Relaxed surfaces of Y2AgS (Cmcm)

Miller indices refer to the conventional cell with roughly a = 4.0 Å, b = 23.1 Å, c = 4.1 Å. A slab's termination, or an adsorbate's site, needn't be the most stable one. Unless it was free, the lattice is the bulk crystal's, which may come from another functional.

A (010) slab (2 Ag, 2 S and 4 Y atoms), relaxed in r2SCAN with the first 4 atoms held:
8
Lattice="3.9632 0 0 0 4.0399 0 0 0 24.2283" pbc="T T F"
Ag 1.982 1.01 10.357
Y 0 3.03 11.114
Y 1.982 1.01 13.716
S 0 3.03 13.852
Y 0 1.01 7.673
Ag 1.982 3.03 8.431
Y 0 3.03 16.423
S 1.982 1.01 16.628

A (010) slab (2 Ag, 2 S and 4 Y atoms), relaxed in r2SCAN:
8
Lattice="3.9632 0 0 0 4.0399 0 0 0 24.241" pbc="T T F"
S 0 1.01 7.548
Y 1.982 3.03 7.949
Y 0 1.01 10.381
Ag 1.982 3.03 11.136
Ag 1.982 1.01 13.105
Y 0 3.03 13.86
Y 1.982 1.01 16.292
S 0 3.03 16.693

A (111) slab (8 Ag, 8 S and 16 Y atoms), relaxed in r2SCAN:
32
Lattice="5.6593 0 0 1.3877 11.6166 0 0 0 24.8907" pbc="T T F"
Ag 0.547 1.246 7.52
Y 3.41 2.032 7.867
S 3.498 4.734 8.029
Y 0.664 4.602 8.302
S 6.34 7.311 8.375
Y 3.51 7.381 8.638
Ag 3.477 10.731 8.55
Y 6.308 10.015 8.8
Y 0.628 1.639 10.371
Ag 3.443 0.85 10.502
Y 3.527 4.195 10.872
S 0.703 4.356 10.943
S 3.547 6.938 11.264
Y 6.374 7.097 11.255
Y 3.483 9.72 11.42
Ag 6.299 10.364 11.732
Ag 0.856 0.564 13.159
Y 3.673 1.207 13.471
Y 0.782 3.831 13.636
S 3.609 3.99 13.627
S 0.793 6.571 13.947
Y 3.628 6.733 14.018
Ag 3.713 10.078 14.389
Y 6.527 9.289 14.519
Y 0.847 0.912 16.091
Ag 3.679 0.197 16.341
Y 3.645 3.547 16.253
S 0.815 3.616 16.516
Y 0.832 6.326 16.589
S 3.657 6.194 16.862
Y 3.746 8.896 17.024
Ag 6.608 9.681 17.37

A (101) slab (16 Ag, 16 S and 32 Y atoms), relaxed in r2SCAN:
64
Lattice="5.6593 0 0 0 23.0603 0 0 0 25.202" pbc="T T F"
Ag 0.51 0.957 7.543
Ag 3.34 10.573 7.543
S 3.441 4.47 7.624
S 0.612 7.06 7.624
Y 3.37 1.772 7.789
Y 0.54 9.758 7.789
Y 0.608 4.372 7.908
Y 3.438 7.158 7.908
Ag 4.922 12.557 8.8
Ag 2.092 22.033 8.8
S 2.153 15.99 9.017
S 4.983 18.601 9.017
Y 2.1 13.251 9.117
Y 4.93 21.34 9.117
Y 4.983 15.885 9.274
Y 2.153 18.705 9.274
Y 0.58 1.7 10.328
Y 3.409 9.83 10.328
Y 3.476 4.299 10.511
Y 0.647 7.231 10.511
Ag 3.399 0.942 10.551
S 0.653 4.472 10.564
S 3.483 7.059 10.564
Ag 0.569 10.588 10.551
Y 4.939 13.211 11.755
Y 2.109 21.379 11.755
Y 2.193 15.835 11.902
S 5.026 15.988 11.93
S 2.196 18.602 11.93
Y 5.023 18.755 11.902
Ag 2.091 12.516 11.984
Ag 4.921 22.075 11.984
Ag 0.847 0.985 13.218
Ag 3.677 10.545 13.218
Y 0.745 4.305 13.3
S 3.571 4.458 13.272
S 0.742 7.072 13.272
Y 3.574 7.225 13.3
Y 3.658 1.681 13.447
Y 0.829 9.849 13.447
S 2.285 16.002 14.638
S 5.114 18.589 14.638
Ag 5.199 12.472 14.65
Y 5.121 15.829 14.69
Y 2.291 18.762 14.69
Ag 2.369 22.118 14.65
Y 2.358 13.23 14.874
Y 5.188 21.36 14.874
Y 3.615 4.355 15.928
Y 0.785 7.175 15.928
Y 0.838 1.72 16.085
Y 3.668 9.81 16.085
S 0.785 4.46 16.185
S 3.615 7.071 16.185
Ag 3.675 1.027 16.402
Ag 0.846 10.503 16.402
Y 2.33 15.902 17.294
Y 5.159 18.688 17.294
Y 5.228 13.302 17.413
Y 2.398 21.288 17.413
S 5.156 16 17.578
S 2.326 18.59 17.578
Ag 2.428 12.488 17.659
Ag 5.258 22.103 17.659

A (131) slab (8 Ag, 8 S and 16 Y atoms), relaxed in r2SCAN:
32
Lattice="5.6593 0 0 -1.4961 12.2863 0 0 0 26.5738" pbc="T T F"
Ag 3.42 3.145 7.477
Y 0.588 3.293 8.205
S 0.614 5.907 8.817
Y 3.444 5.753 9.066
S 3.477 8.365 9.747
Y 0.651 8.356 9.981
Y 3.344 2.39 10.397
Ag 0.472 1.564 10.512
Ag 0.65 11.616 10.592
Y 3.486 10.911 10.762
Y 0.651 4.77 11.479
S 3.485 4.905 11.584
S 0.69 7.357 12.453
Y 3.522 7.503 12.488
Ag 3.578 0.678 12.804
Y 0.667 10.038 13.16
Y 0.721 1.271 13.413
Ag 3.469 10.632 13.77
Y 3.525 3.806 14.085
S 0.698 3.952 14.121
S 3.562 6.404 14.99
Y 0.736 6.539 15.094
Y 3.561 0.398 15.811
Ag -0.758 11.979 15.982
Ag 0.916 9.745 16.062
Y 3.703 8.919 16.177
Y 0.737 2.954 16.593
S 3.57 2.944 16.827
Y 3.603 5.556 17.508
S 0.774 5.403 17.757
Y 0.8 8.016 18.369
Ag 3.627 8.164 19.097
